Relaxed point defects in BiOS (I4/mmm)

Each is one defect in a periodic cell, named by the atoms that it adds and removes. Nearby atoms may have rearranged, and its site needn't be the most stable one. Unless it was free, the lattice is the bulk crystal's, which may come from another functional.

One interstitial Sb atom (Bi18O18S18Sb, charge -3), loosely relaxed in r2SCAN+rVV10:
55
Lattice="-5.8726 -5.8726 -7.2889 -5.8726 5.8726 -7.2889 5.8726 -5.8726 -7.2889" pbc="T T T"
Bi -5.792 -5.767 -19.478
O -3.921 -5.848 -18.182
O -5.895 -3.918 -18.1
Bi -3.852 -7.813 -17.008
Bi -3.874 -3.83 -16.964
S -1.67 -5.884 -16.004
S -1.857 -9.679 -15.61
S -1.927 -2.005 -15.588
S -5.87 -1.944 -15.609
S -9.789 -1.807 -15.635
Sb -3.465 -5.74 -14.426
S -1.898 -9.663 -13.555
S -9.8 -1.806 -13.582
S -1.916 -1.973 -13.53
S -5.9 -1.928 -13.549
S -1.677 -5.839 -12.841
Bi -3.905 0.062 -12.255
Bi 0.104 -7.918 -12.198
Bi 0.046 -3.825 -12.207
Bi -7.883 0.097 -12.222
Bi -3.882 -3.818 -11.825
O -7.881 -1.936 -11.075
O -4.021 -6.012 -10.996
O -6.058 -3.922 -11.034
O -3.881 -1.712 -10.99
O -5.846 0.077 -11.045
O -1.98 -7.95 -10.863
O 0.176 -5.818 -10.875
O 1.999 -3.882 -10.879
O -1.743 -3.737 -10.897
O 0.082 -1.854 -10.929
O -1.944 0.08 -10.94
O -3.913 1.907 -10.937
O -7.798 2.024 -10.932
O 1.991 -7.759 -10.816
Bi -1.921 -5.87 -9.84
Bi -5.873 -1.933 -9.725
Bi -5.891 1.972 -9.687
Bi 2 -5.813 -9.649
Bi -1.937 -1.887 -9.636
Bi -1.974 1.964 -9.628
S -3.928 -3.89 -9.035
S -0.061 -3.853 -8.327
S -3.974 -0.059 -8.313
S -0.207 0.036 -8.34
S -0.041 -3.845 -6.273
S -4.02 -0.045 -6.259
S -0.373 -0.003 -6.316
S -3.968 -3.859 -6.017
Bi -2.056 -2.006 -4.961
Bi -2.009 1.998 -4.985
Bi 1.942 -2.05 -4.883
O -0.044 -1.971 -3.676
O -2.025 0.026 -3.72
Bi -0.014 0.008 -2.443

One interstitial Sb atom (Bi18O18S18Sb, charge -1), loosely relaxed in r2SCAN+rVV10:
55
Lattice="-5.8726 -5.8726 -7.2889 -5.8726 5.8726 -7.2889 5.8726 -5.8726 -7.2889" pbc="T T T"
Sb -5.618 -5.374 -19.158
O -3.986 -5.794 -17.964
O -5.899 -3.781 -17.963
Bi -3.9 -7.844 -16.87
Bi -7.868 -3.858 -16.785
Bi -3.841 -3.876 -16.726
S -1.984 -1.989 -15.926
S -9.716 -1.882 -15.629
S -1.836 -9.728 -15.51
S -5.87 -5.813 -15.508
S -1.942 -5.79 -15.549
S -6.041 -1.869 -15.483
S -3.067 -1.749 -14.197
Bi -0.33 -1.417 -13.977
S -9.4 -1.825 -13.594
S -5.89 -5.854 -13.453
S -1.947 -5.752 -13.493
S -1.857 -9.749 -13.448
S -5.983 -1.868 -13.433
Bi -7.82 -3.892 -12.154
Bi -3.906 -3.889 -12.172
Bi -3.896 -7.789 -12.133
Bi 0.057 -7.751 -12.094
Bi 0.091 -3.926 -12.137
Bi -7.788 0.097 -12.127
Bi -3.862 0.176 -12.129
O -1.873 -3.864 -11.053
O -3.857 -1.827 -11.052
O -3.904 -5.858 -10.997
O -5.923 -3.819 -10.959
O 0.127 -2.03 -10.862
O -7.925 -1.891 -10.923
O -5.801 0.088 -10.874
O -1.985 -7.792 -10.838
O 1.946 -7.742 -10.792
O 0.034 -5.853 -10.799
O 2.044 -3.929 -10.784
O -1.937 0.138 -10.841
O -7.788 1.962 -10.779
O -3.904 2.04 -10.849
Bi -1.909 -1.933 -9.73
Bi -1.976 -5.766 -9.629
Bi 1.973 -5.81 -9.569
Bi -5.776 -5.669 -9.621
Bi -5.712 -1.966 -9.624
Bi -5.834 1.925 -9.595
S -3.871 -3.794 -8.75
S -0.046 -3.868 -8.257
S -3.883 -0.046 -8.273
S -0.073 -3.894 -6.201
S -3.876 -0.096 -6.22
S -4.042 -3.951 -5.805
Bi -1.96 -1.933 -4.766
O -1.945 0.056 -3.623
O 0.032 -1.958 -3.541

One interstitial Sb atom (Bi18O18S18Sb, charge +1), loosely relaxed in r2SCAN+rVV10:
55
Lattice="-5.8726 -5.8726 -7.2889 -5.8726 5.8726 -7.2889 5.8726 -5.8726 -7.2889" pbc="T T T"
Bi -5.872 -5.84 -21.141
Sb -5.871 -5.841 -18.364
O -3.813 -5.844 -18.154
O -5.871 -3.786 -18.175
Bi -3.822 -7.896 -16.834
Bi -7.922 -3.788 -16.833
Bi -3.82 -3.788 -16.834
S -5.873 -5.838 -15.962
S -1.977 -9.742 -15.644
S -2.006 -5.838 -15.55
S -5.872 -1.964 -15.557
S -9.763 -1.941 -15.645
S -1.98 -1.941 -15.646
S -1.949 -9.767 -13.579
S -9.799 -1.92 -13.58
S -1.944 -1.921 -13.58
S -1.977 -5.846 -13.495
S -5.87 -1.952 -13.501
S -5.872 -5.842 -13.184
Bi -3.968 -7.749 -12.205
Bi -7.772 -3.936 -12.209
Bi -3.971 -3.938 -12.209
Bi 0.001 -7.772 -12.147
Bi 0.001 -3.911 -12.145
Bi -7.806 0.032 -12.144
Bi -3.937 0.031 -12.144
O -1.954 -7.78 -10.883
O 1.956 -7.779 -10.883
O -3.838 -5.84 -10.902
O 0.001 -5.842 -10.919
O -1.952 -3.904 -10.884
O 1.954 -3.902 -10.884
O -5.872 -3.807 -10.887
O 0 -2.02 -10.888
O -7.807 -1.924 -10.906
O -3.938 -1.925 -10.906
O -5.871 0.029 -10.884
O -2.057 0.026 -10.865
O -7.806 1.984 -10.906
O -3.936 1.984 -10.906
Bi -5.871 -5.842 -9.885
Bi -1.931 -5.84 -9.632
Bi 1.933 -5.84 -9.632
Bi -5.872 -1.899 -9.63
Bi -5.872 1.958 -9.63
Bi -2.048 -2.025 -9.546
S -3.895 -3.87 -8.356
S 0.001 -3.841 -8.27
S -3.863 0.035 -8.261
S -3.923 -3.894 -6.291
S 0 -3.863 -6.213
S -3.892 0.027 -6.206
Bi -1.901 -1.875 -4.916
O 0.002 -2.006 -3.595
O -2.033 0.034 -3.613

One interstitial Sb atom (Bi18O18S18Sb, charge -2, atomic moments summing to 0.7 μB), loosely relaxed in r2SCAN+rVV10:
55
Lattice="-5.8726 -5.8726 -7.2889 -5.8726 5.8726 -7.2889 5.8726 -5.8726 -7.2889" pbc="T T T"
Bi -5.846 -5.81 -19.467
O -3.95 -5.863 -18.232
O -5.918 -3.921 -18.144
Bi -3.888 -7.852 -17.025
Bi -3.886 -3.817 -17
Bi -7.848 -3.895 -16.896
S -1.679 -5.858 -16.167
S -1.908 -9.654 -15.614
S -5.852 -1.955 -15.613
S -1.943 -2.014 -15.61
S -9.793 -1.842 -15.614
Sb -3.46 -5.829 -14.567
S -1.91 -9.657 -13.557
S -5.854 -1.959 -13.555
S -1.944 -2.019 -13.552
S -9.797 -1.846 -13.559
S -1.682 -5.86 -12.97
Bi 0.04 -7.848 -12.175
Bi 0.009 -3.86 -12.196
Bi -3.891 -3.811 -12.163
Bi -7.846 0.061 -12.17
Bi -3.895 0.053 -12.233
O -7.841 -1.988 -11.055
O -5.927 -3.919 -11.021
O -3.885 -1.855 -11.012
O -5.788 0.055 -11.023
O -3.894 1.956 -10.965
O -7.78 2.058 -10.985
O 1.991 -7.738 -10.861
O -3.96 -5.865 -10.94
O 0.097 -5.817 -10.856
O 1.984 -3.912 -10.909
O -1.902 -3.805 -10.894
O 0.004 -1.894 -10.926
O -1.982 0.052 -10.909
O -1.969 -7.874 -10.825
Bi -5.847 -5.812 -9.701
Bi -1.977 -5.811 -9.726
Bi -5.838 -1.97 -9.705
Bi -5.868 2.01 -9.681
Bi 1.979 -5.82 -9.643
Bi -1.987 -1.928 -9.628
S -3.932 -3.884 -8.579
S -0.015 -3.84 -8.325
S -4 -0.011 -8.321
S -0.264 0.021 -8.315
S -0.013 -3.842 -6.268
S -4.006 -0.018 -6.265
S -0.279 0.018 -6.282
S -3.938 -3.885 -6.023
Bi -1.991 -1.931 -4.961
Bi -1.98 1.98 -4.98
Bi 1.98 -1.987 -4.853
O -0.005 -1.9 -3.664
O -1.983 0.049 -3.685

One interstitial Sb atom (Bi18O18S18Sb, atomic moments summing to 0.7 μB), loosely relaxed in r2SCAN+rVV10:
55
Lattice="-5.8726 -5.8726 -7.2889 -5.8726 5.8726 -7.2889 5.8726 -5.8726 -7.2889" pbc="T T T"
Sb -5.785 -5.711 -19.034
O -3.966 -5.769 -18.055
O -5.848 -3.877 -18.118
Bi -3.861 -7.808 -16.82
Bi -7.828 -3.786 -16.797
Bi -3.82 -3.809 -16.809
S -1.788 -1.935 -16.287
S -5.929 -1.883 -15.584
S -1.925 -9.802 -15.534
S -5.803 -5.774 -15.515
S -1.903 -5.714 -15.539
S -9.688 -1.886 -15.532
Bi -0.752 -1.628 -14.053
S -3.246 -1.819 -13.773
S -5.865 -5.802 -13.463
S -1.914 -5.657 -13.479
S -9.596 -1.929 -13.476
S -6.131 -1.9 -13.54
Bi -3.817 -7.767 -12.192
Bi 0.041 -7.801 -12.154
Bi -7.805 -3.844 -12.167
Bi -7.821 0.048 -12.184
Bi 0.109 -3.967 -12.061
Bi -3.885 -3.828 -12.085
Bi -3.884 0.102 -12.062
O -7.818 1.971 -10.968
O 1.926 -7.796 -10.912
O -3.817 -5.864 -10.882
O 0.039 -5.859 -10.872
O -1.893 -3.812 -10.865
O -7.865 -1.878 -10.874
O 0.078 -1.816 -10.853
O -5.901 0.025 -10.857
O -1.87 -7.772 -10.838
O 1.986 -3.872 -10.777
O -5.883 -3.798 -10.848
O -1.83 0.054 -10.817
O -3.803 2.122 -10.843
O -3.897 -1.878 -10.745
Bi -5.822 -5.792 -9.742
Bi -5.827 2.013 -9.717
Bi -1.923 -5.827 -9.585
Bi 2.035 -5.849 -9.582
Bi -5.855 -1.884 -9.563
Bi -1.923 -1.916 -9.547
S 0.071 -3.888 -8.272
S -3.9 -3.829 -8.257
S -3.897 0.055 -8.253
S -3.876 -3.856 -6.198
S 0.021 -3.881 -6.215
S 3.914 -3.945 -6.185
S -3.907 0.068 -6.195
Bi -1.919 -1.92 -4.894
O 0.135 -1.912 -3.769
O -1.937 0.089 -3.69
